Relaxed structures from a DFT study of interstitial H at the P core of the 90° Shockley partial in InP (F-43m)

They can include metastable forms and reference structures, such as a clean host or a free molecule. Learned potentials proposed many of the starting structures, and made any amorphous part.

The defect in the dipole's cell (HIn288P288, charge +1), relaxed in r2SCAN:
577
Lattice="20.4103 -20.5032 0.021 22.9027 20.5032 -0.0398 0 0 16.707" pbc="T T T"
P 16.293 -14.088 0.012
P 11.423 -10.66 0.025
P 21.137 -7.263 0.002
P 28.302 -7.271 0.001
In 8.951 -6.359 0.019
In 23.545 -6.404 -0.001
In 30.701 -6.441 0.023
P 30.781 -3.871 0.011
P 37.697 -3.931 0.003
P 8.851 -3.808 0.016
P 23.689 -3.841 -0.006
In 3.965 -2.978 0.007
In 18.923 -2.986 -0.002
P 19.352 -0.452 -0.008
In 1.111 0.426 0.005
In 8.183 0.406 0.034
P 36.923 2.93 0.031
P 22.051 2.988 -0.008
In 17.369 3.902 -0.006
In 24.457 3.866 -0.004
In 39.332 3.859 -0.015
P 17.439 6.445 0.002
P 24.597 6.42 -0.008
In 19.828 7.283 -0.006
In 27.012 7.276 0.005
In 34.328 7.267 0
P 12.648 9.79 -0.016
P 19.84 9.834 0.002
P 27.053 9.832 -0.006
In 15.04 10.625 0.03
In 22.234 10.695 -0.01
In 29.47 10.695 0.013
P 22.183 13.251 -0.015
P 29.44 13.252 -0.014
In 17.392 14.022 -0.003
In 24.587 14.105 -0.021
In 19.644 17.489 -0.03
P 3.533 -0.442 0.067
In 31.857 3.81 0.15
P 31.898 6.375 0.055
P 15.006 13.176 0.087
In 14.539 0.595 0.194
In 33.183 -3.095 0.291
P 33.934 -0.618 0.905
In 12.049 0.597 1.462
P 36.005 -0.628 1.747
P 12.751 -3.716 1.928
In 12.674 -6.292 2.031
P 30.049 -0.502 2.003
In 25.376 0.444 1.992
In 40.854 0.446 2.045
P 11.42 3.039 2.011
In 6.757 3.895 2.03
In 13.78 3.943 2.044
In 9.066 7.278 2.028
P 22.844 20.055 2.049
P 17.641 -17.508 2.103
In 20.052 -16.646 2.1
P 19.92 -14.094 2.094
P 27.084 -14.062 2.066
In 15.044 -13.259 2.101
In 22.327 -13.241 2.091
P 15.041 -10.683 2.094
P 22.289 -10.684 2.088
P 29.449 -10.683 2.076
In 31.859 -9.904 2.087
In 10.218 -9.754 2.119
In 17.47 -9.82 2.095
In 24.688 -9.824 2.088
P 31.845 -7.364 2.092
P 17.518 -7.255 2.099
P 24.72 -7.268 2.085
P 10.232 -7.172 2.103
In 19.945 -6.404 2.092
In 27.119 -6.428 2.084
P 27.224 -3.867 2.075
P 5.222 -3.814 2.107
P 20.095 -3.844 2.096
In 36.515 -3.144 2.104
In 22.518 -2.97 2.079
In 29.619 -3.048 2.094
In 7.645 -2.911 2.142
In 15.276 -2.926 2.059
P 15.899 -0.44 2.116
P 22.94 -0.428 2.056
In 4.784 0.43 2.132
In 18.27 0.427 2.107
P 4.394 2.975 2.071
P 18.497 2.983 2.083
P 25.704 2.991 2.057
In 35.552 3.73 2.091
In 28.154 3.829 2.081
In 20.884 3.856 2.086
P 35.517 6.323 2.073
P 21.002 6.413 2.084
P 28.244 6.394 2.08
P 13.839 6.476 2.079
In 16.242 7.264 2.091
In 23.4 7.283 2.083
In 30.673 7.253 2.145
P 16.244 9.811 2.114
P 23.435 9.841 2.081
P 30.708 9.829 2.098
In 18.633 10.662 2.092
In 25.843 10.702 2.083
P 18.585 13.215 2.095
P 25.812 13.261 2.072
In 20.971 14.085 2.076
In 28.226 14.132 2.078
P 20.839 16.641 2.061
In 23.227 17.509 2.051
In 34.224 -6.544 2.222
P 7.237 -0.375 2.253
P 33.039 2.884 2.259
P 34.166 -4.002 2.412
In 32.348 0.414 2.652
P 12.313 -0.418 3.852
In 28.824 0.422 4.035
In 37.088 0.426 3.998
In 11.642 -2.881 4.087
P 26.442 -0.443 4.126
P 39.564 -0.438 4.059
P 14.913 2.974 4.117
P 7.874 3.104 4.141
In 39.297 3.842 4.134
In 10.264 3.938 4.111
P 10.257 6.48 4.118
P 24.438 16.648 4.143
In 19.639 17.524 4.135
P 21.238 -17.521 4.184
In 23.637 -16.661 4.185
P 16.284 -14.103 4.181
P 23.511 -14.107 4.179
In 25.906 -13.253 4.172
In 18.707 -13.245 4.18
P 11.425 -10.675 4.195
P 18.68 -10.686 4.177
P 25.856 -10.701 4.173
In 28.252 -9.877 4.168
In 13.84 -9.761 4.173
In 21.095 -9.831 4.176
P 21.14 -7.273 4.174
P 28.248 -7.333 4.173
P 13.862 -7.18 4.151
In 30.66 -6.599 4.186
In 16.313 -6.362 4.182
In 23.544 -6.406 4.17
In 9.03 -6.231 4.194
P 30.642 -4.072 4.165
P 37.703 -3.903 4.206
P 16.429 -3.8 4.189
P 23.683 -3.849 4.165
P 9.065 -3.629 4.199
In 3.939 -2.989 4.186
In 18.896 -2.965 4.177
In 26.085 -2.991 4.16
P 3.539 -0.448 4.175
P 19.357 -0.433 4.233
In 1.138 0.432 4.153
In 14.708 0.402 4.191
In 21.784 0.436 4.175
P 29.358 2.943 4.179
P 22.082 2.988 4.162
P 36.853 2.971 4.155
In 17.297 3.834 4.159
In 24.496 3.857 4.15
P 17.405 6.392 4.178
P 24.614 6.419 4.162
P 31.885 6.353 4.245
In 34.315 7.246 4.165
In 12.653 7.287 4.167
In 19.798 7.253 4.17
In 27.029 7.285 4.164
P 12.641 9.827 4.173
P 19.826 9.808 4.176
P 27.08 9.852 4.164
In 15.049 10.614 4.211
In 22.219 10.679 4.169
In 29.499 10.742 4.176
P 22.174 13.235 4.164
P 29.509 13.319 4.159
In 17.393 14.042 4.189
In 24.575 14.095 4.158
In 31.848 3.776 4.34
P 15.026 13.155 4.265
In 8.359 0.587 4.381
In 32.927 -3.128 4.49
P 32.25 -0.635 5.129
In 10.843 0.589 5.652
P 30.17 -0.636 5.946
P 36.118 -0.502 6.142
In 40.823 0.43 6.149
In 29.578 -3.133 6.235
In 25.351 0.458 6.24
P 11.428 3.037 6.175
P 18.469 2.978 6.249
P 25.684 3.003 6.25
In 20.868 3.843 6.236
In 13.816 3.858 6.222
In 28.121 3.857 6.229
P 13.834 6.415 6.237
In 9.068 7.273 6.219
In 23.396 7.271 6.246
In 25.841 10.686 6.249
P 25.803 13.243 6.243
In 20.971 14.093 6.249
In 28.216 14.108 6.241
P 20.834 16.652 6.227
In 23.223 17.522 6.228
P 22.85 20.071 6.195
P 17.61 -17.519 6.26
In 20.03 -16.66 6.267
P 19.908 -14.104 6.27
P 27.084 -14.068 6.274
In 22.318 -13.252 6.268
In 15.083 -13.216 6.268
P 15.057 -10.653 6.256
P 22.279 -10.693 6.267
P 29.451 -10.683 6.259
In 31.854 -9.882 6.287
In 10.22 -9.758 6.279
In 17.485 -9.811 6.263
In 24.678 -9.833 6.258
P 17.53 -7.253 6.256
P 24.706 -7.278 6.262
P 31.845 -7.34 6.297
P 10.232 -7.176 6.278
In 27.107 -6.457 6.263
In 19.954 -6.404 6.26
In 12.672 -6.295 6.262
P 27.187 -3.901 6.259
P 5.202 -3.844 6.264
P 20.102 -3.849 6.253
P 12.739 -3.714 6.268
In 36.507 -3.052 6.277
In 22.524 -2.979 6.255
In 7.613 -2.919 6.264
In 15.244 -2.91 6.298
P 6.991 -0.433 6.315
P 22.949 -0.44 6.259
In 4.624 0.424 6.298
In 18.108 0.432 6.302
P 4.385 2.981 6.259
In 6.759 3.886 6.257
In 35.64 3.851 6.277
P 20.996 6.402 6.254
P 28.233 6.415 6.26
P 35.565 6.409 6.253
In 16.227 7.246 6.268
In 30.659 7.278 6.295
P 16.24 9.796 6.296
P 23.432 9.829 6.254
P 30.703 9.846 6.27
In 18.632 10.648 6.265
P 18.592 13.201 6.267
In 34.235 -6.531 6.368
P 15.65 -0.375 6.414
P 33.218 2.942 6.442
P 34.188 -3.983 6.489
In 33.84 0.463 6.825
P 10.572 -0.435 8.028
In 29.117 0.421 8.184
In 37.364 0.393 8.173
In 25.898 -13.205 8.345
P 25.874 -10.655 8.348
In 28.278 -9.827 8.344
P 13.895 -7.225 8.327
In 16.336 -6.393 8.348
P 16.478 -3.841 8.343
P 23.69 -3.841 8.347
In 18.921 -2.987 8.346
In 26.096 -2.972 8.341
In 11.269 -2.9 8.259
P 19.348 -0.453 8.339
P 39.748 -0.456 8.282
P 26.635 -0.439 8.256
In 21.745 0.438 8.317
P 36.902 2.934 8.327
P 7.933 2.981 8.323
P 22.04 2.987 8.33
P 29.398 2.967 8.294
P 14.996 3.107 8.333
In 10.292 3.893 8.275
In 17.369 3.902 8.345
In 24.441 3.869 8.311
In 39.317 3.859 8.321
P 10.254 6.44 8.3
P 24.595 6.421 8.342
In 12.655 7.247 8.325
In 19.828 7.283 8.346
In 27.011 7.276 8.343
In 34.326 7.268 8.342
P 12.648 9.79 8.338
P 27.052 9.832 8.346
In 22.234 10.695 8.342
P 22.183 13.251 8.338
P 29.441 13.25 8.339
In 24.587 14.105 8.332
P 24.456 16.66 8.315
In 19.641 17.49 8.323
P 21.222 -17.523 8.357
In 23.62 -16.659 8.362
P 16.29 -14.088 8.359
P 23.514 -14.101 8.356
In 18.713 -13.234 8.36
P 11.422 -10.659 8.374
P 18.68 -10.675 8.357
In 13.851 -9.791 8.351
In 21.095 -9.823 8.355
P 21.137 -7.263 8.354
P 28.302 -7.271 8.351
In 8.951 -6.36 8.368
In 23.545 -6.404 8.352
In 30.702 -6.443 8.373
P 30.782 -3.873 8.356
P 37.692 -3.928 8.355
P 8.851 -3.808 8.368
In 3.965 -2.978 8.36
P 3.533 -0.442 8.42
In 1.111 0.426 8.356
In 8.183 0.406 8.388
P 17.439 6.445 8.356
P 31.897 6.375 8.379
P 19.841 9.833 8.355
In 15.04 10.625 8.384
In 29.47 10.692 8.359
P 15.006 13.175 8.441
In 17.391 14.025 8.35
In 14.538 0.595 8.546
In 31.864 3.811 8.46
In 33.18 -3.087 8.644
P 33.923 -0.605 9.267
In 12.05 0.597 9.816
P 35.999 -0.622 10.102
P 12.751 -3.715 10.281
In 25.349 0.431 10.321
In 28.058 3.84 10.304
P 17.634 -17.507 10.442
In 20.047 -16.647 10.448
P 19.919 -14.095 10.445
P 27.083 -14.062 10.419
In 22.327 -13.242 10.443
P 15.044 -10.679 10.446
P 22.288 -10.686 10.44
P 29.449 -10.682 10.429
In 31.858 -9.903 10.44
In 17.474 -9.819 10.447
In 24.687 -9.827 10.44
P 31.844 -7.362 10.446
P 24.719 -7.271 10.438
In 19.942 -6.406 10.443
In 27.119 -6.434 10.435
In 12.675 -6.29 10.381
P 27.222 -3.873 10.428
P 20.087 -3.846 10.446
In 29.623 -3.065 10.441
In 22.508 -2.975 10.426
In 15.277 -2.925 10.41
P 30.053 -0.511 10.353
P 22.917 -0.433 10.402
In 40.855 0.447 10.392
P 4.393 2.975 10.424
P 11.422 3.039 10.366
P 18.497 2.983 10.434
P 25.639 2.985 10.39
In 35.621 3.735 10.41
In 6.756 3.895 10.384
In 13.782 3.942 10.398
In 20.885 3.855 10.433
P 35.524 6.33 10.422
P 21.002 6.411 10.437
P 28.241 6.392 10.428
P 13.839 6.476 10.433
In 9.066 7.278 10.381
In 16.243 7.263 10.445
In 23.398 7.283 10.432
In 30.672 7.252 10.446
P 23.435 9.84 10.434
In 18.634 10.661 10.445
In 25.843 10.701 10.434
P 18.586 13.214 10.447
P 25.812 13.26 10.425
In 20.971 14.084 10.429
In 28.227 14.13 10.431
P 20.839 16.64 10.412
In 23.227 17.509 10.403
P 22.844 20.056 10.4
In 15.055 -13.254 10.45
In 10.217 -9.748 10.461
P 17.516 -7.255 10.451
P 10.231 -7.168 10.455
P 5.222 -3.816 10.46
In 36.514 -3.14 10.457
In 7.646 -2.912 10.494
P 15.899 -0.439 10.468
In 4.784 0.43 10.485
In 18.27 0.426 10.457
P 16.244 9.809 10.468
P 30.707 9.826 10.451
In 34.224 -6.544 10.575
P 7.237 -0.376 10.606
P 33.08 2.869 10.583
P 34.166 -4 10.762
In 32.348 0.399 11.037
P 12.315 -0.418 12.206
In 37.102 0.425 12.343
In 11.643 -2.881 12.441
P 39.573 -0.438 12.411
In 28.727 0.25 12.372
P 21.233 -17.52 12.535
In 23.634 -16.661 12.537
P 16.287 -14.102 12.534
P 23.51 -14.108 12.532
In 25.905 -13.254 12.525
In 18.711 -13.245 12.533
P 18.679 -10.688 12.531
P 25.855 -10.701 12.527
P 11.439 -10.628 12.55
In 28.252 -9.877 12.522
In 21.093 -9.838 12.529
In 13.862 -9.74 12.526
P 21.13 -7.281 12.527
P 28.248 -7.334 12.527
P 13.867 -7.165 12.505
In 30.66 -6.601 12.541
In 16.319 -6.355 12.536
In 23.533 -6.424 12.524
In 9.03 -6.231 12.548
P 30.641 -4.072 12.522
P 23.652 -3.871 12.517
P 16.429 -3.795 12.542
In 3.939 -2.989 12.538
In 18.894 -2.963 12.53
In 26.05 -3.042 12.512
P 26.345 -0.5 12.475
P 3.539 -0.448 12.528
In 1.138 0.433 12.505
In 14.711 0.401 12.545
In 21.777 0.434 12.528
P 28.936 2.811 12.503
H 30.36 2.932 12.471
P 14.917 2.973 12.471
P 22.071 2.986 12.517
P 36.871 2.972 12.507
P 7.874 3.104 12.494
In 17.303 3.832 12.514
In 39.316 3.844 12.486
In 10.264 3.938 12.464
In 24.478 3.863 12.505
P 17.406 6.39 12.532
P 24.611 6.421 12.515
P 10.256 6.48 12.472
In 12.652 7.287 12.521
In 19.799 7.25 12.524
In 27.024 7.283 12.514
In 34.382 7.316 12.517
P 12.641 9.828 12.526
P 19.826 9.806 12.529
P 27.079 9.848 12.517
In 22.219 10.677 12.523
In 29.497 10.739 12.529
P 22.174 13.234 12.517
P 29.509 13.316 12.513
In 17.394 14.04 12.54
In 24.575 14.094 12.511
P 24.438 16.648 12.496
In 19.642 17.522 12.487
P 37.706 -3.905 12.555
P 9.065 -3.628 12.553
P 19.352 -0.433 12.586
P 31.915 6.458 12.601
In 15.049 10.613 12.563
P 15.026 13.155 12.617
In 8.359 0.587 12.734
In 32.483 4.021 12.727
In 32.929 -3.136 12.843
P 32.238 -0.635 13.495
In 10.843 0.589 14.005
P 30.156 -0.634 14.306
P 36.143 -0.508 14.489
In 40.828 0.432 14.503
P 11.429 3.037 14.528
P 22.854 20.071 14.548
P 17.612 -17.519 14.619
In 20.032 -16.661 14.622
P 19.909 -14.104 14.625
P 27.083 -14.068 14.627
In 22.319 -13.252 14.622
In 15.101 -13.206 14.626
P 22.279 -10.694 14.621
P 29.45 -10.682 14.613
P 15.063 -10.645 14.612
In 31.853 -9.882 14.641
In 10.22 -9.75 14.646
In 17.492 -9.807 14.619
In 24.678 -9.835 14.613
P 17.53 -7.251 14.61
P 24.704 -7.281 14.616
P 10.232 -7.17 14.634
In 27.107 -6.461 14.619
In 19.954 -6.404 14.615
In 12.674 -6.292 14.619
P 27.185 -3.905 14.613
P 5.202 -3.845 14.617
P 20.096 -3.849 14.609
P 12.74 -3.711 14.623
In 29.579 -3.141 14.598
In 36.515 -3.062 14.631
In 22.516 -2.982 14.613
In 7.613 -2.919 14.618
P 22.933 -0.442 14.617
In 25.333 0.45 14.61
P 4.383 2.981 14.612
P 18.475 2.978 14.607
P 25.652 3 14.614
In 20.876 3.841 14.602
In 6.757 3.886 14.61
In 13.817 3.857 14.575
P 13.834 6.414 14.59
P 20.997 6.401 14.61
P 28.237 6.425 14.614
P 35.58 6.418 14.611
In 16.227 7.245 14.622
In 9.067 7.273 14.573
In 23.396 7.269 14.605
P 16.24 9.795 14.649
P 23.432 9.827 14.608
P 30.703 9.85 14.626
In 18.632 10.647 14.618
In 25.84 10.684 14.605
P 18.593 13.2 14.619
P 25.803 13.242 14.596
In 20.972 14.092 14.602
In 28.216 14.108 14.595
P 20.836 16.651 14.579
In 23.225 17.521 14.581
P 31.845 -7.339 14.652
In 34.236 -6.534 14.721
In 15.245 -2.909 14.654
P 6.991 -0.433 14.668
In 4.624 0.424 14.651
In 18.111 0.432 14.661
In 28.065 3.882 14.69
In 35.75 3.863 14.674
In 30.663 7.285 14.703
P 34.193 -3.985 14.841
P 15.653 -0.374 14.77
P 33.314 2.952 14.878
In 33.869 0.428 15.173
P 10.572 -0.435 16.381
In 37.374 0.392 16.532
In 11.27 -2.9 16.614
P 39.757 -0.457 16.637
P 26.631 -0.439 16.614
In 29.106 0.424 16.55
In 10.291 3.893 16.627
P 21.222 -17.523 16.713
In 23.62 -16.659 16.716
P 23.514 -14.101 16.711
In 18.716 -13.233 16.716
In 25.898 -13.205 16.7
P 18.681 -10.674 16.713
P 25.874 -10.655 16.703
In 13.852 -9.79 16.708
In 21.096 -9.823 16.709
In 28.278 -9.827 16.699
P 13.895 -7.225 16.682
In 16.336 -6.392 16.704
P 16.48 -3.84 16.699
In 26.094 -2.972 16.695
In 21.75 0.439 16.686
P 7.932 2.981 16.675
P 29.398 2.968 16.674
P 14.996 3.107 16.687
P 10.254 6.44 16.653
In 12.655 7.247 16.677
P 24.455 16.66 16.669
